Relaxed surfaces of W3SbSe5 (Cm)

Miller indices refer to the conventional cell with roughly a = 52.3 Å, b = 3.3 Å, c = 17.4 Å, beta = 157.8°. A slab's termination, or an adsorbate's site, needn't be the most stable one. Unless it was free, the lattice is the bulk crystal's, which may come from another functional.

A (91-2) slab (15 Sb, 75 Se and 45 W atoms, net moment 1.1 μB), relaxed in r2SCAN+rVV10 with the first 45 atoms held:
135
Lattice="14.7837 0 0 -3.0338 14.1077 0 0 0 27.3975" pbc="T T F"
Se 1.771 7.559 11.537
Se 4.925 1.246 11.648
Se 10.729 4.275 11.584
Se -1.114 5.846 11.579
Se 4.758 8.944 11.562
Se 7.768 10.357 11.604
Sb 7.985 2.406 11.722
Se -0.946 13.73 11.722
Sb 10.979 11.854 11.783
W 6.761 4.632 12.907
W 9.72 6.175 12.914
W 12.598 7.751 12.867
W 0.831 9.47 12.914
W 0.983 1.519 12.987
W 3.916 3.163 12.977
W 3.846 10.848 12.958
W 6.855 12.256 12.999
W 9.909 13.971 13.071
Sb -1.704 10.395 13.203
Se 7.378 7.052 13.335
Se 10.268 8.596 13.295
Se 13.402 2.34 13.392
Se 1.537 3.961 13.373
Se 4.454 5.569 13.352
Se 1.557 11.835 13.415
Se 10.556 0.578 13.461
Se 4.562 13.228 13.453
Se 8.862 4.265 14.333
Se 11.803 5.836 14.327
Se -0.095 7.549 14.285
Se 2.891 8.934 14.311
Se 3.059 1.235 14.396
Se 5.902 10.347 14.353
Sb 6.118 2.396 14.47
Sb 9.113 11.844 14.531
Se -2.813 13.72 14.471
W 10.732 7.74 15.615
W 13.9 1.509 15.736
W 2.05 3.152 15.726
W 4.895 4.622 15.655
W 7.854 6.165 15.663
W -1.035 9.459 15.662
W 1.979 10.838 15.706
W 4.989 12.246 15.748
W 8.043 13.961 15.82
Se 8.384 4.545 6.164
Se -0.874 8.779 6.606
Se 14.033 0.501 6.834
Se 0.579 5.622 7.041
Se 9.984 10.607 7.293
Se 7.076 0.845 7.376
Se 3.422 7.02 7.44
Sb 1.833 10.672 7.645
Se 2.517 2.396 7.802
Se 10.904 7.061 7.787
Se 5.254 11.491 7.805
Se 5.339 4.281 7.899
W -1.297 6.766 7.948
Se 7.915 13.374 7.856
W 7.549 3.187 8.009
W 9.938 4.704 8.033
W 1.062 7.942 7.976
W 1.309 0.132 8.137
W 5.046 1.855 8.241
W 3.961 9.208 8.178
W 7.817 10.956 8.236
Sb -1.943 11.643 8.506
W 10.345 12.908 8.525
Se 12.467 4.433 8.64
Se 6.553 8.861 8.778
Se 0.813 13.816 8.819
Sb 9.905 2.295 9.185
W 8.671 4.719 10.204
W 11.553 6.251 10.222
W -0.346 7.77 10.191
W 2.715 9.567 10.238
W 0.252 0.033 10.311
W 2.835 1.626 10.296
W 5.618 3.265 10.31
W 5.611 10.893 10.283
W 8.317 12.318 10.271
Sb 0.111 10.493 10.37
Se 12.524 0.509 10.541
Se 12.117 8.692 10.511
Se 0.45 2.484 10.65
Se 6.343 5.671 10.613
Se 9.223 7.131 10.608
Se 3.303 4.1 10.687
Se 3.341 11.926 10.698
Se 6.17 13.342 10.774
Se -0.333 3.984 16.001
Se 2.562 5.598 16.04
Se 8.397 8.6 16.048
Sb 11.198 10.427 15.966
Se 11.524 2.325 16.108
Se 5.502 7.043 16.053
Se -0.326 11.842 16.1
Se 8.663 0.596 16.19
Se 2.689 13.237 16.164
Se 7.061 4.187 16.971
Se 12.846 7.474 17.021
Se 1.035 8.882 17.032
Se 9.947 5.787 17.064
Se 4.064 10.277 17.075
Se 1.195 1.242 17.181
Se 10.133 13.646 17.171
Sb 7.3 11.636 17.273
Sb 4.363 2.314 17.38
W -0.004 3.119 18.331
W 3.047 4.624 18.268
W 6.006 6.033 18.287
W 8.792 7.628 18.311
W 11.873 9.368 18.305
W 0.122 10.819 18.338
W 12.079 1.429 18.399
W 3.047 12.142 18.369
W 6.253 13.828 18.408
Se 12.533 3.94 18.802
Se 6.558 8.461 18.912
Se -2.177 11.649 19.014
Se 0.818 13.149 19
Se 0.761 5.415 19.088
Sb 9.374 10.178 19.142
Se 9.794 2.076 19.194
Se 3.806 6.81 19.164
Se 6.987 0.15 19.461
Se 5.116 3.895 19.465
Se 7.969 5.719 19.786
Se 2.118 10.339 19.807
Se 14.047 1.245 19.885
Se 10.708 7.84 19.945
Se -0.947 9.14 19.88
Se 8.21 13.675 19.915
Sb 5.144 11.988 20.138
Sb 1.809 3.367 20.366

A (71-1) slab (15 Sb, 75 Se and 45 W atoms, net moment 0.7 μB), relaxed in r2SCAN+rVV10 with the first 49 atoms held:
135
Lattice="14.7837 0 0 9.8835 14.3629 0 0 0 28.0817" pbc="T T F"
Se 14.843 9.664 11.406
Se 11.92 8.211 11.707
W 11.382 5.778 11.8
Se 9.003 6.638 12.035
Se 10.357 11.698 12.004
W 8.448 4.167 12.124
Se 7.37 10.333 12.244
Se 6.084 5.05 12.365
W 5.624 2.557 12.523
Se 19.268 8.661 12.613
W 2.571 0.86 12.781
Se 3.237 3.333 12.769
Se 16.328 7.119 12.919
Se 15.061 1.901 13.04
W 24.228 13.834 13.01
W 21.214 12.472 13.23
Se 12.056 0.527 13.27
Sb 18.678 13.436 13.337
Sb 13.584 5.311 13.412
W 18.197 10.776 13.513
Se 10.524 4.158 13.561
Se 15.867 11.688 13.771
Se 7.686 2.579 13.945
W 15.319 9.238 13.861
W 12.36 7.722 14.149
Se 12.977 10.18 14.106
Sb 4.829 0.749 14.363
Se 10.053 8.727 14.406
W 9.515 6.294 14.499
Se 11.501 13.609 14.474
Se 7.136 7.154 14.734
Se 8.49 12.213 14.704
W 6.582 4.683 14.823
Se 20.287 10.849 14.944
Se 4.217 5.566 15.064
W 3.758 3.073 15.223
Se 17.402 9.176 15.313
W 15.488 1.376 15.48
Se 16.155 3.849 15.468
Se 14.461 7.635 15.618
Se 13.195 2.417 15.74
W 22.362 14.349 15.709
W 19.347 12.988 15.929
Se 10.19 1.042 15.969
Sb 16.812 13.952 16.037
Sb 11.717 5.827 16.111
W 16.331 11.292 16.212
Se 8.658 4.674 16.26
Se 5.82 3.095 16.644
Se 19.365 7.044 6.67
Se 7.193 2.047 7.08
Se 13.398 4.203 7.246
Se 3.788 1.041 7.511
Se 9.408 9.089 7.773
Sb 22.38 12.784 7.787
Se 10.918 13.615 7.795
Se 10.334 2.31 7.939
Se 15.676 12.332 7.893
Sb 15.935 4.442 8.026
Sb 18.6 14.344 8.116
Se 19.705 10.589 8.286
W 13.412 13.145 8.407
W 5.991 0.382 8.516
W 9.803 11.39 8.484
W 18.994 8.142 8.605
Se 16.729 9.173 8.603
W 7.432 10.221 8.647
Se 13.655 7.767 8.911
W 15.946 6.894 9.166
W 13.205 5.335 9.329
Se 10.851 6.191 9.304
Se 12.247 11.103 9.316
W 7.791 2.197 9.648
Se 7.956 4.674 9.626
W 10.334 3.81 9.706
Se 5.249 2.784 9.948
Se 6.432 8.189 9.858
W 3.961 0.467 10.16
Se 18.223 6.527 10.292
Se 1.805 1.54 10.395
W 11.21 13.367 10.362
W 8.317 11.913 10.492
Se 13.806 0.022 10.571
Sb 20.499 13.009 10.568
W 20.047 10.299 10.837
Se 12.441 3.555 10.947
Sb 15.448 4.691 10.886
Se 17.708 11.192 11.062
W 17.203 8.726 11.157
Sb 6.643 0.237 11.277
Se 9.584 2.008 11.317
W 14.247 7.211 11.398
Se 13.319 13.067 11.797
W 13.462 9.747 16.546
Se 13.997 12.215 16.472
Se 11.093 10.7 16.737
W 10.491 8.256 16.873
Se 8.121 9.274 17.103
Sb 2.951 1.123 17.158
W 7.646 6.764 17.203
Se 24.422 14.134 17.191
Se 20.068 7.741 17.393
Se 21.432 12.67 17.374
W 4.758 5.206 17.51
Se 18.451 11.285 17.637
Se 17.166 6.145 17.705
W 16.721 3.603 17.873
Se 15.548 9.642 18.003
W 13.583 1.914 18.149
Se 14.218 4.442 18.131
Se 12.61 8.103 18.286
W 10.677 0.432 18.361
Se 11.35 2.898 18.5
W 17.494 13.377 18.56
Se 8.359 1.371 18.844
Sb 9.907 6.409 18.939
W 14.349 11.652 18.877
Se 6.858 5.083 19.004
W 11.48 10.164 19.103
Se 12.061 12.606 19.143
Se 4.077 3.525 19.328
Sb 14.981 14.285 19.273
W 8.567 8.594 19.389
W 6.024 7.233 19.642
Se 12.685 0.266 19.861
Sb 1.102 1.542 19.866
W 17.518 5.391 19.98
Se 19.488 13.394 20.142
W 15.386 4.094 20.211
Se 9.526 10.636 20.414
Se 16.305 12.159 20.437
Se 18.651 7.531 20.747
Se 13.43 10.162 20.679
Se 7.362 8.121 21.45
Se 16.073 5.475 22.039

A (51-2) slab (15 Sb, 75 Se and 45 W atoms, net moment 1.8 μB), relaxed in r2SCAN+rVV10 with the first 48 atoms held:
135
Lattice="12.3425 0 0 -1.8455 15.0632 0 0 0 29.9773" pbc="T T F"
Se 11.631 3.828 12.309
Sb -0.077 8.651 12.416
W 7.046 10.641 12.404
Sb 9.75 10.132 12.606
Se 10.36 14.998 12.726
W 6.486 2.352 12.801
Se 9.003 1.894 12.994
Se 9.792 6.497 13.041
W 4.336 8.864 13.136
Se 6.799 8.283 13.276
Se 7.845 12.88 13.358
W 3.973 0.509 13.536
Sb 4.765 14.733 13.605
Se 7.225 4.586 13.744
W 1.619 7.115 13.877
Se 4.086 6.5 14.005
Se 5.193 11.054 14.08
W -0.492 13.57 14.197
Se 1.995 13.191 14.416
Se 4.617 2.733 14.462
W 11.242 5.047 14.499
Se 1.403 4.744 14.748
Se 2.488 9.29 14.817
W 9.362 11.55 14.87
Se 2.018 0.764 15.138
Se -0.51 11.203 15.098
W 8.689 3.105 15.192
Se 11.184 2.674 15.392
Sb -0.524 7.497 15.5
W 6.599 9.488 15.487
Sb 9.303 8.979 15.689
Se 9.912 13.845 15.809
W 6.039 1.199 15.884
Se 8.556 0.74 16.077
Se 9.345 5.343 16.124
W 3.888 7.71 16.219
Se 6.351 7.129 16.359
Se 7.397 11.727 16.441
W 1.68 14.418 16.619
Sb 4.318 13.579 16.688
Se 6.777 3.432 16.827
W 1.171 5.961 16.96
Se 3.639 5.347 17.088
Se 4.746 9.9 17.163
W -0.939 12.416 17.28
Se 4.17 1.579 17.545
Se 1.548 12.037 17.499
W 10.795 3.893 17.582
Se 3.815 0.477 6.389
Se 9.145 5.471 6.921
Sb 7.435 2.332 7.139
Se 8.295 13.093 7.309
Se 1.753 6.773 7.41
Se 5.874 4.273 7.848
W 4.797 2.003 8.033
Se 5.084 8.312 8.02
W 2.419 0.862 8.34
Se 3.644 11.211 8.342
W 2.769 8.769 8.359
Se 0.188 13.514 8.808
Se 2.81 3.192 9.036
W 9.971 13.697 9.019
W 9.523 5.207 9.133
Se -0.322 4.894 9.213
Sb 0.719 10.172 9.282
Sb 6.736 0.613 9.435
Se 0.16 1.062 9.497
W 0.491 7.357 9.476
W 7.776 12.12 9.529
Sb 10.251 11.056 9.597
Se 10.304 7.567 9.764
Se 9.48 2.872 9.981
W 6.999 3.329 9.966
Se 7.352 9.638 10.061
W 4.838 9.995 10.1
W 4.257 1.698 10.502
Se 7.617 5.717 10.596
Se 8.152 14.328 10.575
W 2.422 8.521 10.845
Se 5.683 12.266 10.919
Se 4.704 7.617 10.972
W -0.11 14.756 11.094
Se 2.401 14.377 11.287
Se 5.009 3.89 11.416
Se 1.805 6.05 11.439
W 11.556 6.097 11.449
W 9.752 12.746 11.726
Se 3.065 10.674 11.805
Se -0.088 12.409 11.995
Se 2.354 1.935 12.141
W 9.121 4.239 12.111
Se 0.963 3.535 17.767
Se 2.025 8.148 17.898
Se -0.97 9.997 18.05
W 8.878 10.36 17.973
Se -0.317 14.703 18.175
W 8.28 1.974 18.255
Se 10.781 1.488 18.401
Sb 8.781 7.642 18.62
W 6.135 8.354 18.567
Sb 11.472 6.371 18.748
Se 9.466 12.637 18.918
Se 6.316 14.582 18.95
W 5.622 0.094 18.956
Se 8.942 4.215 19.271
W 3.437 6.551 19.261
Se 5.922 5.905 19.357
Se 6.928 10.579 19.591
W 1.079 13.254 19.672
Sb 3.814 12.273 19.837
Se 6.378 2.334 19.911
W 0.841 4.727 19.962
Se 3.312 4.052 20.089
W -1.338 11.123 20.237
Se 4.276 8.767 20.298
W 10.339 2.618 20.566
Se 1.098 10.846 20.608
Se 3.531 0.438 20.674
W 8.536 9.12 20.797
Se 10.972 8.628 20.969
W 7.65 0.574 21.065
Se 1.593 6.935 21.052
Se 0.447 2.526 21.246
Se -0.756 13.413 21.28
W 3.621 14.268 21.436
Se 10.161 0.287 21.541
W 5.437 6.981 21.471
W 3.375 5.576 21.959
Sb 8.188 6.66 22.032
Sb 11.45 4.632 22.103
Se 9.418 11.049 22.13
Se 8.609 2.608 22.353
Se 6.89 8.773 22.763
Se 5.182 14.573 23.23
Se 4.921 5.974 23.722

A (11-2) slab (15 Sb, 75 Se and 45 W atoms, net moment 3.9 μB), relaxed in r2SCAN+rVV10 with the first 48 atoms held:
135
Lattice="13.2064 0 0 6.4675 17.1831 0 0 0 27.8302" pbc="T T F"
Sb 0.817 0.29 11.674
Se 5.742 3.762 11.704
W 5.196 12.498 11.912
Se 14.706 6.563 12.02
Se 16.198 13.731 12.145
W 13.994 8.999 12.157
Se 11.749 10.158 12.422
Sb 10.419 2.693 12.583
W 9.639 5.277 12.584
Se 12.011 16.352 12.614
W 4.941 1.62 12.795
Se 7.385 6.365 12.893
Se 7.527 12.766 12.882
Se 2.796 2.957 12.986
W 6.746 15.176 13.004
W 15.508 11.581 13.297
Se 17.762 16.385 13.26
Sb 16.459 8.947 13.416
Se 11.947 5.613 13.496
Se 13.343 12.872 13.51
W 11.129 8.007 13.609
Se 7.243 1.749 13.848
Se 8.899 9.188 13.867
Se 9.086 15.559 13.899
W 6.639 4.195 14.032
W 1.984 0.825 14.065
Sb 12.77 2.047 14.2
Se 4.489 5.519 14.23
Se 4.653 11.831 14.291
W 17.149 14.254 14.438
Se 13.453 8.319 14.546
W 12.741 10.756 14.683
Se 14.944 15.487 14.671
Se 10.496 11.914 14.948
Se 4.29 0.925 15.14
Sb 9.166 4.45 15.109
W 8.385 7.034 15.11
W 3.687 3.377 15.321
Se 6.131 8.121 15.419
Se 6.274 14.522 15.408
Se 14.749 4.713 15.512
W 18.699 16.932 15.53
Se 10.04 0.959 15.786
W 14.254 13.338 15.823
Sb 15.206 10.704 15.942
Se 10.694 7.369 16.022
W 9.875 9.764 16.135
Se 5.989 3.505 16.374
Se 15.827 16.157 7.046
Se 14.308 6.507 7.305
Se 11.445 12.799 7.325
Se 13.761 2.676 7.362
Sb 3.736 6.251 7.574
Se 10.05 2.456 7.843
Se 6.866 9.043 7.781
Se 11.532 16.555 7.911
Se 6.993 12.88 8.111
W 13.771 15.69 8.15
Se 15.714 9.426 8.433
W 9.343 12.303 8.363
W 13.635 4.491 8.693
Se 11.404 5.657 8.75
W 4.754 8.54 8.815
W 8.663 0.476 8.947
Sb 8.488 15.8 9.011
Se 6.832 2.068 9.142
W 10.699 14.314 9.187
Sb 11.494 0.973 9.379
Se 2.797 4.729 9.494
W 6.28 10.729 9.492
Se 17.424 12.107 9.591
W 15.199 7.235 9.655
Se 12.97 8.392 9.89
W 10.895 3.576 10.084
Se 13.206 14.489 10.152
Se 8.619 4.596 10.34
Se 8.792 10.946 10.305
W 12.538 17.078 10.306
Se 3.931 1.188 10.495
W 8.004 13.457 10.513
Se 5.804 14.663 10.726
W 16.799 9.961 10.752
Se 13.198 3.78 11.029
Sb 4.525 7.138 10.998
Se 14.563 11.133 10.993
W 12.385 6.232 11.067
Se 10.154 7.421 11.337
Se 14.927 17.125 11.304
W 7.868 2.435 11.491
Se 10.338 13.681 11.522
W 9.71 16.173 11.559
Se 5.944 10.091 11.825
Se 12.023 14.582 16.073
Se 1.392 0.09 16.41
Se 7.663 10.96 16.362
Sb 11.502 3.87 16.592
W 5.448 5.985 16.558
W 14.022 2.557 16.686
Se 3.259 7.301 16.8
Se 16.593 13.592 16.818
W 15.858 15.991 16.974
Se 12.237 10.007 17.05
W 11.465 12.379 17.22
Se 7.117 0.019 17.314
W 7.179 8.798 17.599
Se 9.108 13.588 17.587
Se 3.13 2.658 17.685
W 2.536 5.124 17.83
Sb 7.942 6.11 17.79
Se 4.783 10.033 17.895
Se 18.198 16.254 17.921
W 11.12 1.53 18.035
Se 13.496 6.357 18.075
Se 8.854 2.765 18.377
W 12.851 14.89 18.366
Se 9.527 8.95 18.521
Sb 13.952 12.447 18.508
W 8.593 11.196 18.657
W 13.024 4.071 18.752
Se 4.809 5.296 18.942
Se 13.476 1.611 19.007
W 4.407 7.807 18.998
W 8.29 0.607 19.449
W 10.642 13.887 19.397
Se 15.253 15.326 19.414
W 6.387 10.144 19.691
Se 10.988 11.518 19.723
Sb 10.708 3.579 20.133
Se 1.795 4.356 20.168
Se 11.532 15.915 20.221
Sb 6.791 7.644 20.385
Se 10.555 0.918 20.503
Se 16.05 8.166 20.575
Se 7.437 12.09 20.675
Se 6.915 1.305 21.09
